Relaxed surfaces of CuGaSe2 (I-42d)

Miller indices refer to the conventional cell with roughly a = 5.6 Å, c = 11.1 Å. A slab's termination, or an adsorbate's site, needn't be the most stable one. Unless it was free, the lattice is the bulk crystal's, which may come from another functional.

A (110) slab (6 Cu, 6 Ga and 12 Se atoms), relaxed in r2SCAN:
24
Lattice="6.82 0 0 -2.2065 6.4532 0 0 0 24.0844" pbc="T T F"
Se 3.483 2.442 6.716
Se -1.092 5.677 7.086
Ga 3.151 0.363 7.657
Cu 5.383 3.38 7.666
Cu 2.529 2.997 8.829
Se 0.141 2.395 9.112
Se 2.355 5.501 9.068
Ga 4.604 6.413 9.082
Se 3.511 2.381 10.984
Cu 1.224 6.411 10.998
Ga -1.016 3.203 11.096
Se -1.056 5.636 11.094
Ga 2.394 3.203 12.989
Se 2.354 5.636 12.991
Se 0.101 2.381 13.101
Cu -2.186 6.411 13.086
Se 3.551 2.395 14.972
Se -1.055 5.501 15.016
Ga 1.194 6.413 15.002
Cu -0.881 2.997 15.256
Ga 6.561 0.363 16.428
Cu 1.973 3.38 16.419
Se 2.318 5.677 16.998
Se 0.073 2.442 17.368

A (101) slab (6 Cu, 6 Ga and 12 Se atoms), relaxed in r2SCAN with the first 10 atoms held:
24
Lattice="5.6093 0 0 -2.8046 6.2166 0 0 0 28.5501" pbc="T T F"
Se 1.402 5.547 11.468
Cu 2.805 3.686 12.076
Se 1.422 1.815 12.702
Cu 0 6.162 13.327
Se -1.402 4.3 13.935
Ga 0 2.421 14.579
Se 4.187 0.55 15.205
Ga 2.805 4.896 15.83
Se 1.402 3.017 16.474
Cu 2.805 1.155 17.082
Se 1.043 4.251 7.395
Cu 2.744 5.565 8.011
Cu 2.498 2.952 8.67
Se 1.502 0.686 8.958
Ga 0.104 4.941 9.481
Se -1.379 3.114 10.221
Ga 0.003 1.194 10.826
Se -1.389 5.491 17.707
Cu 0.095 3.699 18.404
Se 4.296 1.777 18.862
Ga 2.814 6.034 19.631
Ga 2.416 2.199 20.227
Se 1.335 4.283 20.376
Se 1.404 0.498 21.427

A (102) slab (12 Cu, 12 Ga and 24 Se atoms), relaxed in r2SCAN:
48
Lattice="5.6093 0 0 0 15.7789 0 0 0 24.0296" pbc="T T F"
Se 1.358 11.836 6.738
Se 1.335 7.893 6.902
Se 1.458 15.757 6.889
Se 1.394 3.906 7.066
Cu 2.429 5.963 7.619
Cu 2.38 9.898 7.577
Ga 2.408 13.667 7.625
Ga 2.487 1.929 7.75
Ga 0.146 7.929 8.916
Cu 0.302 11.768 8.878
Cu 0.143 15.692 8.926
Se 4.291 9.91 9.008
Se 4.377 1.912 9.145
Ga 0.042 4.045 9.083
Se 4.249 5.971 9.095
Se 4.304 13.739 9.082
Cu 2.864 1.948 11.024
Se 1.482 3.92 11.04
Cu 2.837 5.926 11.043
Se 1.43 7.877 11.027
Ga 2.891 9.811 10.984
Se 1.449 11.807 11.014
Se 1.498 15.729 10.956
Ga 2.911 13.739 11.092
Ga 0.106 0.003 12.938
Se 4.254 1.934 13.016
Ga 0.087 3.93 13.046
Se 4.235 5.865 13.002
Cu 0.032 7.815 12.987
Se 4.287 9.821 12.989
Cu 0.059 11.793 13.006
Se 4.303 13.792 13.074
Se 1.499 0.003 14.948
Se 1.445 7.77 14.935
Ga 2.846 9.696 14.947
Se 1.572 11.83 14.885
Se 1.487 3.831 15.022
Ga 2.951 5.813 15.114
Cu 2.947 13.828 15.103
Cu 3.107 1.973 15.151
Ga 5.291 11.812 16.279
Ga 5.212 0.074 16.404
Cu 5.234 7.779 16.411
Cu 5.184 3.843 16.453
Se 4.198 9.836 16.964
Se 4.139 5.849 17.127
Se 4.262 13.764 17.141
Se 4.163 1.906 17.291

A (111) slab (12 Cu, 12 Ga and 24 Se atoms), relaxed in r2SCAN with the first 20 atoms held:
48
Lattice="7.9327 0 0 -3.9663 11.7835 0 0 0 24.8913" pbc="T T F"
Cu 0 6.559 10.351
Ga 3.966 6.559 10.351
Se -0.014 1.969 10.832
Se 3.981 1.978 10.805
Ga 1.983 3.28 11.285
Cu 5.95 3.28 11.285
Se -1.997 10.482 11.739
Se 1.997 10.473 11.765
Cu 0 0 12.219
Ga 3.966 0 12.219
Se 0.014 7.203 12.672
Se 3.952 7.193 12.699
Ga -1.983 8.504 13.153
Cu 1.983 8.504 13.153
Se 1.997 3.913 13.633
Se 5.935 3.923 13.606
Ga 0 5.224 14.086
Cu 3.966 5.224 14.086
Se 0.014 0.643 14.54
Se 3.952 0.634 14.567
Se 3.919 3.134 6.895
Se -0.008 3.076 7.082
Ga 5.847 3.842 7.946
Cu 2.019 3.927 7.955
Se -1.883 11.645 7.996
Se 2.001 11.689 8.002
Cu 3.977 1.254 8.418
Ga 0.1 1.066 8.506
Se 0.017 8.414 8.847
Se 3.985 8.469 8.91
Cu -1.897 9.717 9.376
Ga 1.926 9.719 9.394
Se 5.97 5.239 9.907
Se 1.956 5.258 9.889
Ga 5.951 1.938 15.035
Cu 2.012 2.05 15.242
Ga 3.775 10.226 15.345
Cu 0.034 10.232 15.36
Se 1.9 8.904 15.61
Se -2.038 9.074 15.556
Cu -2.168 6.782 16.246
Se -0.061 5.829 16.41
Se 3.701 5.798 16.459
Ga 3.759 3.55 17.134
Cu -0.008 3.597 17.135
Se 5.862 2.401 17.382
Se 1.868 2.3 17.618
Ga 1.81 7.158 17.831
